Relaxed structures from a DFT study of EtI adsorbed on hydroxylated monoclinic HfO2(-111), with 2.3 terminal OH and 2.3 bridging OH per nm²

They can include metastable forms and reference structures, such as a clean host or a free molecule. Learned potentials proposed many of the starting structures, and made any amorphous part.

A slab (C2H17Hf36IO78), relaxed in r2SCAN+rVV10 with the first 45 atoms held:
134
Lattice="11.8704 0 0 -4.9449 11.0328 0 0 0 32" pbc="T T F"
H 5.751 0.775 5.004
H 0.148 4.439 5
H 6.411 8.122 5.001
O 6.536 0.742 5.556
O 0.933 4.409 5.553
O 7.196 8.091 5.554
H 7.313 2.317 5.789
H 1.708 5.995 5.787
H -3.897 9.674 5.787
O 7.827 3.063 6.194
O 2.221 6.74 6.193
O -3.384 10.418 6.194
O 10.59 0.437 6.717
O 4.985 4.115 6.717
O -0.62 7.793 6.717
O 4.18 0.523 6.891
O -1.425 4.201 6.891
O 4.84 7.878 6.891
O 1.743 1.992 7.309
Hf 9.5 2.307 7.263
O 8.008 5.67 7.308
Hf 3.895 5.984 7.263
O 2.403 9.348 7.307
Hf -1.71 9.662 7.263
Hf 6.26 0.164 7.485
O 8.253 0.694 7.528
Hf 3.756 2.563 7.468
Hf 0.655 3.841 7.484
O 2.648 4.372 7.528
Hf -1.849 6.241 7.467
Hf 6.92 7.519 7.484
O -2.957 8.05 7.527
Hf 4.416 9.918 7.467
Hf 0.508 0.409 7.787
Hf 6.774 4.087 7.787
Hf 1.168 7.764 7.787
O 5.817 2.115 8.188
O 0.213 5.793 8.187
O 6.478 9.47 8.187
O -0.555 2.245 8.378
O 5.71 5.923 8.378
O 0.104 9.6 8.378
O 8.502 3.201 8.729
O 2.897 6.879 8.728
O -2.708 10.556 8.728
O 3.698 2.763 9.434
O -1.909 6.442 9.433
O 4.359 10.12 9.435
O 6.612 0.148 9.79
O 1.007 3.824 9.786
O 7.274 7.503 9.789
O 0.206 0.298 9.938
O 6.469 3.975 9.937
O 0.865 7.658 9.941
Hf 5.492 1.975 10.296
Hf -0.114 5.654 10.293
Hf 6.152 9.333 10.296
Hf -0.27 2.275 10.543
Hf 5.997 5.952 10.546
O 4.224 0.412 10.617
O -1.381 4.089 10.618
O 4.887 7.769 10.622
Hf 0.39 9.635 10.571
O 9.623 1.68 10.674
O 4.02 5.359 10.673
Hf 2.905 7.176 10.749
O -1.584 9.035 10.685
Hf 8.509 3.492 10.752
Hf -2.693 10.848 10.753
Hf 8.36 0.118 10.987
Hf 2.757 3.799 10.98
Hf -2.85 7.47 10.985
O 1.77 1.791 11.353
O 8.033 5.465 11.354
O 2.431 9.151 11.355
O 7.232 1.949 11.51
O 1.631 5.633 11.497
O -3.969 9.31 11.506
O 4.553 3.006 11.846
O -1.059 6.677 11.839
O 5.216 10.365 11.846
O -0.284 2.525 12.575
O 5.982 6.2 12.579
O 0.382 9.905 12.604
O 8.8 3.517 12.924
O 3.202 7.197 12.918
O -2.395 10.889 12.944
O 2.421 3.669 13.069
O -3.196 7.319 13.077
O 3.093 11.016 13.084
Hf 1.47 1.683 13.496
Hf 7.736 5.353 13.511
Hf 2.127 9.034 13.506
O -0.006 5.055 13.734
O 6.263 8.744 13.736
O 5.587 1.39 13.782
Hf 7.587 1.92 13.813
Hf 4.494 3.221 13.806
Hf 1.984 5.606 13.796
Hf -1.113 6.878 13.801
Hf -3.608 9.275 13.794
Hf 5.161 10.562 13.808
O 0.25 0.094 14.021
Hf -1.263 3.463 14.033
O 6.509 3.769 14.012
Hf 5.008 7.147 14.033
O 0.903 7.442 13.995
Hf -0.608 10.832 14.115
O -1.542 8.88 14.346
O 9.667 1.566 14.416
O 4.054 5.247 14.415
O 3.244 1.708 14.561
O -2.342 5.331 14.575
O 3.933 9.015 14.568
O 0.419 2.712 15.106
O 6.686 6.393 15.102
O 1.137 10.046 15.098
H 0.932 3.477 15.481
H 7.203 7.139 15.501
H 1.644 10.8 15.503
O 7.326 1.324 15.745
O 1.692 5.024 15.731
O -3.888 8.724 15.735
H 8.132 1.285 16.266
H 2.49 5.007 16.266
H -3.085 8.683 16.264
H 1.367 0.643 16.603
H 2.707 2.723 17.044
I -1.167 10.751 17.259
C 1.904 0.796 17.536
C 2.155 2.245 17.852
H 1.192 2.756 17.943
H 1.414 0.247 18.336
H 2.707 2.37 18.783

A slab (C2H17Hf36IO78), relaxed in r2SCAN+rVV10 with the first 45 atoms held:
134
Lattice="11.8704 0 0 -4.9449 11.0328 0 0 0 32" pbc="T T F"
H 5.751 0.775 5.004
H 0.148 4.439 5
H 6.411 8.122 5.001
O 6.536 0.742 5.556
O 0.933 4.409 5.553
O 7.196 8.091 5.554
H 7.313 2.317 5.789
H 1.708 5.995 5.787
H -3.897 9.674 5.787
O 7.827 3.063 6.194
O 2.221 6.74 6.193
O -3.384 10.418 6.194
O 10.59 0.437 6.717
O 4.985 4.115 6.717
O -0.62 7.793 6.717
O 4.18 0.523 6.891
O -1.425 4.201 6.891
O 4.84 7.878 6.891
O 1.743 1.992 7.309
Hf 9.5 2.307 7.263
O 8.008 5.67 7.308
Hf 3.895 5.984 7.263
O 2.403 9.348 7.307
Hf -1.71 9.662 7.263
Hf 6.26 0.164 7.485
O 8.253 0.694 7.528
Hf 3.756 2.563 7.468
Hf 0.655 3.841 7.484
O 2.648 4.372 7.528
Hf -1.849 6.241 7.467
Hf 6.92 7.519 7.484
O -2.957 8.05 7.527
Hf 4.416 9.918 7.467
Hf 0.508 0.409 7.787
Hf 6.774 4.087 7.787
Hf 1.168 7.764 7.787
O 5.817 2.115 8.188
O 0.213 5.793 8.187
O 6.478 9.47 8.187
O -0.555 2.245 8.378
O 5.71 5.923 8.378
O 0.104 9.6 8.378
O 8.502 3.201 8.729
O 2.897 6.879 8.728
O -2.708 10.556 8.728
O 3.698 2.763 9.434
O -1.908 6.442 9.433
O 4.36 10.12 9.435
O 6.613 0.148 9.79
O 1.007 3.824 9.786
O 7.274 7.503 9.789
O 0.206 0.298 9.938
O 6.469 3.975 9.937
O 0.865 7.658 9.941
Hf 5.492 1.975 10.295
Hf -0.114 5.654 10.293
Hf 6.153 9.333 10.296
Hf -0.269 2.275 10.543
Hf 5.998 5.953 10.546
O 4.225 0.413 10.617
O -1.381 4.089 10.618
O 4.888 7.769 10.622
Hf 0.39 9.635 10.57
O 9.624 1.68 10.674
O 4.021 5.359 10.673
Hf 2.906 7.176 10.749
O -1.584 9.035 10.685
Hf 8.51 3.492 10.752
Hf -2.693 10.848 10.753
Hf 8.36 0.118 10.987
Hf 2.757 3.799 10.979
Hf -2.85 7.47 10.985
O 1.771 1.791 11.353
O 8.034 5.465 11.354
O 2.431 9.151 11.355
O 7.232 1.949 11.51
O 1.631 5.633 11.496
O -3.969 9.31 11.506
O 4.553 3.006 11.845
O -1.059 6.677 11.839
O 5.216 10.365 11.846
O -0.284 2.526 12.575
O 5.982 6.2 12.579
O 0.382 9.905 12.604
O 8.801 3.517 12.924
O 3.203 7.197 12.918
O -2.395 10.889 12.944
O 2.421 3.669 13.069
O -3.196 7.319 13.078
O 3.093 11.016 13.084
Hf 1.47 1.683 13.496
Hf 7.736 5.353 13.511
Hf 2.128 9.034 13.506
O -0.006 5.055 13.734
O 6.263 8.744 13.736
O 5.588 1.39 13.781
Hf 7.588 1.92 13.813
Hf 4.494 3.222 13.805
Hf 1.984 5.606 13.796
Hf -1.113 6.879 13.801
Hf -3.607 9.275 13.795
Hf 5.161 10.562 13.808
O 0.25 0.094 14.02
Hf -1.262 3.463 14.033
O 6.509 3.769 14.012
Hf 5.008 7.147 14.034
O 0.903 7.442 13.995
Hf -0.607 10.832 14.114
O -1.542 8.88 14.347
O 9.668 1.566 14.416
O 4.054 5.247 14.415
O 3.244 1.708 14.561
O -2.342 5.331 14.575
O 3.934 9.015 14.567
O 0.419 2.713 15.107
O 6.686 6.393 15.102
O 1.138 10.046 15.098
H 0.934 3.477 15.481
H 7.203 7.139 15.501
H 1.644 10.8 15.503
O 7.326 1.324 15.745
O 1.692 5.025 15.731
O -3.888 8.724 15.735
H 8.132 1.285 16.266
H 2.49 5.006 16.265
H -3.086 8.685 16.266
H 1.383 0.674 16.619
H 2.755 2.736 17.033
I -1.16 10.753 17.259
C 1.93 0.824 17.547
C 2.203 2.272 17.849
H 1.249 2.798 17.946
H 1.439 0.288 18.355
H 2.765 2.396 18.775

A slab (C2H17Hf36IO78), relaxed in r2SCAN+rVV10 with the first 45 atoms held:
134
Lattice="11.8704 0 0 -4.9449 11.0328 0 0 0 32" pbc="T T F"
H 5.751 0.775 5.004
H 0.148 4.439 5
H 6.411 8.122 5.001
O 6.536 0.742 5.556
O 0.933 4.409 5.553
O 7.196 8.091 5.554
H 7.313 2.317 5.789
H 1.708 5.995 5.787
H -3.897 9.674 5.787
O 7.827 3.063 6.194
O 2.221 6.74 6.193
O -3.384 10.418 6.194
O 10.59 0.437 6.717
O 4.985 4.115 6.717
O -0.62 7.793 6.717
O 4.18 0.523 6.891
O -1.425 4.201 6.891
O 4.84 7.878 6.891
O 1.743 1.992 7.309
Hf 9.5 2.307 7.263
O 8.008 5.67 7.308
Hf 3.895 5.984 7.263
O 2.403 9.348 7.307
Hf -1.71 9.662 7.263
Hf 6.26 0.164 7.485
O 8.253 0.694 7.528
Hf 3.756 2.563 7.468
Hf 0.655 3.841 7.484
O 2.648 4.372 7.528
Hf -1.849 6.241 7.467
Hf 6.92 7.519 7.484
O -2.957 8.05 7.527
Hf 4.416 9.918 7.467
Hf 0.508 0.409 7.787
Hf 6.774 4.087 7.787
Hf 1.168 7.764 7.787
O 5.817 2.115 8.188
O 0.213 5.793 8.187
O 6.478 9.47 8.187
O -0.555 2.245 8.378
O 5.71 5.923 8.378
O 0.104 9.6 8.378
O 8.502 3.201 8.729
O 2.897 6.879 8.728
O -2.708 10.556 8.728
O 3.698 2.762 9.434
O -1.908 6.444 9.434
O 4.359 10.12 9.435
O 6.612 0.148 9.79
O 1.007 3.824 9.786
O 7.274 7.502 9.789
O 0.205 0.298 9.938
O 6.471 3.976 9.938
O 0.865 7.658 9.94
Hf 5.492 1.975 10.294
Hf -0.116 5.656 10.294
Hf 6.153 9.333 10.296
Hf -0.27 2.275 10.542
Hf 5.998 5.953 10.546
O 4.225 0.412 10.619
O -1.382 4.09 10.616
O 4.887 7.768 10.622
Hf 0.39 9.635 10.569
O 9.623 1.682 10.674
O 4.02 5.359 10.671
Hf 2.905 7.175 10.748
O -1.584 9.034 10.682
Hf 8.51 3.493 10.753
Hf -2.693 10.846 10.754
Hf 8.36 0.119 10.986
Hf 2.756 3.799 10.978
Hf -2.85 7.471 10.987
O 1.77 1.789 11.354
O 8.036 5.468 11.357
O 2.43 9.152 11.353
O 7.232 1.95 11.511
O 1.629 5.634 11.498
O -3.969 9.308 11.505
O 4.556 3.007 11.843
O -1.057 6.679 11.846
O 5.213 10.366 11.843
O -0.283 2.534 12.574
O 5.983 6.196 12.578
O 0.375 9.899 12.604
O 8.803 3.518 12.925
O 3.202 7.195 12.915
O -2.393 10.876 12.943
O 2.422 3.673 13.064
O -3.186 7.328 13.083
O 3.092 11.016 13.084
Hf 1.466 1.679 13.494
Hf 7.737 5.355 13.514
Hf 2.13 9.033 13.503
O -0.008 5.06 13.746
O 6.261 8.741 13.721
O 5.592 1.394 13.798
Hf 7.592 1.92 13.815
Hf 4.496 3.227 13.8
Hf 1.983 5.605 13.793
Hf -1.112 6.883 13.809
Hf -3.612 9.276 13.805
Hf 5.16 10.56 13.806
O 0.246 0.091 14.002
Hf -1.261 3.462 14.037
O 6.513 3.77 14.013
Hf 5.008 7.147 14.031
O 0.904 7.441 13.997
Hf -0.607 10.829 14.113
O 9.669 1.564 14.413
O 4.053 5.248 14.417
O -1.545 8.891 14.401
O 3.248 1.709 14.534
O -2.342 5.334 14.578
O 3.935 9.012 14.566
O 0.427 2.711 15.102
O 6.68 6.388 15.101
O 1.142 10.036 15.084
H 0.936 3.48 15.477
H 7.195 7.14 15.499
H 1.637 10.772 15.521
O 1.706 4.999 15.731
O 7.938 8.688 15.728
O 7.336 1.35 15.757
H 2.521 4.98 16.241
H 8.15 1.306 16.266
H -3.168 8.697 16.309
H 5.182 2.59 16.45
H 2.621 2.269 16.776
H 4.413 3.926 17.344
I -1.205 10.972 17.286
C 4.643 2.855 17.365
C 3.369 2.067 17.536
H 5.345 2.677 18.18
H 2.939 2.147 18.532

A slab (C2H17Hf36IO78), relaxed in r2SCAN+rVV10 with the first 45 atoms held:
134
Lattice="11.8704 0 0 -4.9449 11.0328 0 0 0 32" pbc="T T F"
H 5.751 0.775 5.004
H 0.148 4.439 5
H 6.411 8.122 5.001
O 6.536 0.742 5.556
O 0.933 4.409 5.553
O 7.196 8.091 5.554
H 7.313 2.317 5.789
H 1.708 5.995 5.787
H -3.897 9.674 5.787
O 7.827 3.063 6.194
O 2.221 6.74 6.193
O -3.384 10.418 6.194
O 10.59 0.437 6.717
O 4.985 4.115 6.717
O -0.62 7.793 6.717
O 4.18 0.523 6.891
O -1.425 4.201 6.891
O 4.84 7.878 6.891
O 1.743 1.992 7.309
Hf 9.5 2.307 7.263
O 8.008 5.67 7.308
Hf 3.895 5.984 7.263
O 2.403 9.348 7.307
Hf -1.71 9.662 7.263
Hf 6.26 0.164 7.485
O 8.253 0.694 7.528
Hf 3.756 2.563 7.468
Hf 0.655 3.841 7.484
O 2.648 4.372 7.528
Hf -1.849 6.241 7.467
Hf 6.92 7.519 7.484
O -2.957 8.05 7.527
Hf 4.416 9.918 7.467
Hf 0.508 0.409 7.787
Hf 6.774 4.087 7.787
Hf 1.168 7.764 7.787
O 5.817 2.115 8.188
O 0.213 5.793 8.187
O 6.478 9.47 8.187
O -0.555 2.245 8.378
O 5.71 5.923 8.378
O 0.104 9.6 8.378
O 8.502 3.201 8.729
O 2.897 6.879 8.728
O -2.708 10.556 8.728
O 3.697 2.764 9.435
O -1.906 6.445 9.437
O 4.358 10.119 9.434
O 6.612 0.146 9.786
O 1.007 3.827 9.788
O 7.275 7.502 9.789
O 0.204 0.298 9.938
O 6.471 3.979 9.939
O 0.866 7.653 9.939
Hf 5.49 1.977 10.297
Hf -0.116 5.657 10.3
Hf 6.152 9.331 10.296
Hf -0.268 2.276 10.544
Hf 0.393 9.63 10.546
O 4.225 0.412 10.625
O -1.381 4.092 10.62
Hf 5.998 5.955 10.55
O 4.885 7.768 10.618
O 9.625 1.682 10.675
O 4.019 5.36 10.677
O -1.585 9.035 10.675
Hf 8.511 3.496 10.753
Hf 2.907 7.172 10.752
Hf -2.7 10.848 10.751
Hf 8.361 0.118 10.984
Hf 2.755 3.795 10.984
Hf -2.847 7.473 10.994
O 1.769 1.791 11.354
O 8.035 5.473 11.362
O 2.431 9.148 11.357
O 7.236 1.951 11.501
O 1.631 5.629 11.509
O -3.973 9.304 11.505
O 4.551 3.011 11.846
O 5.211 10.362 11.845
O -1.051 6.687 11.859
O -0.281 2.533 12.574
O 5.986 6.219 12.582
O 0.379 9.876 12.577
O 8.798 3.52 12.921
O 3.194 7.202 12.924
O -2.41 10.875 12.921
O 2.422 3.654 13.077
O -3.176 7.337 13.095
O 3.081 11.014 13.079
Hf 1.466 1.679 13.512
Hf 7.731 5.356 13.515
Hf 2.133 9.033 13.512
O 5.592 1.392 13.728
O -0.013 5.067 13.746
O 6.259 8.745 13.745
Hf 7.588 1.925 13.8
Hf 4.49 3.213 13.81
Hf 1.99 5.598 13.801
Hf -1.112 6.884 13.83
Hf -3.621 9.281 13.812
Hf 5.155 10.568 13.807
O 0.242 0.092 14.002
Hf -1.261 3.461 14.035
O 6.505 3.771 14.008
Hf 5.002 7.148 14.047
O 0.907 7.445 14.034
Hf -0.602 10.828 14.024
O 9.658 1.565 14.404
O 4.06 5.245 14.393
O -1.542 8.93 14.423
O 3.261 1.662 14.569
O -2.349 5.33 14.573
O 3.928 9.027 14.558
O 0.409 2.697 15.094
O 6.682 6.39 15.106
O 1.081 10.087 15.091
H 0.941 3.442 15.494
H 7.196 7.135 15.513
H 1.599 10.841 15.49
O 7.294 1.325 15.725
O 1.705 4.918 15.698
O 7.961 8.705 15.743
H 8.074 1.273 16.284
H 2.433 4.99 16.322
H -0.056 6.191 16.348
H -3.127 8.702 16.299
H 0.262 8.716 16.584
H -1.568 7.022 16.853
C -0.539 6.771 17.14
C 0.219 8.039 17.433
I 2.323 7.691 17.865
H -0.601 6.11 18.006
H -0.14 8.557 18.319
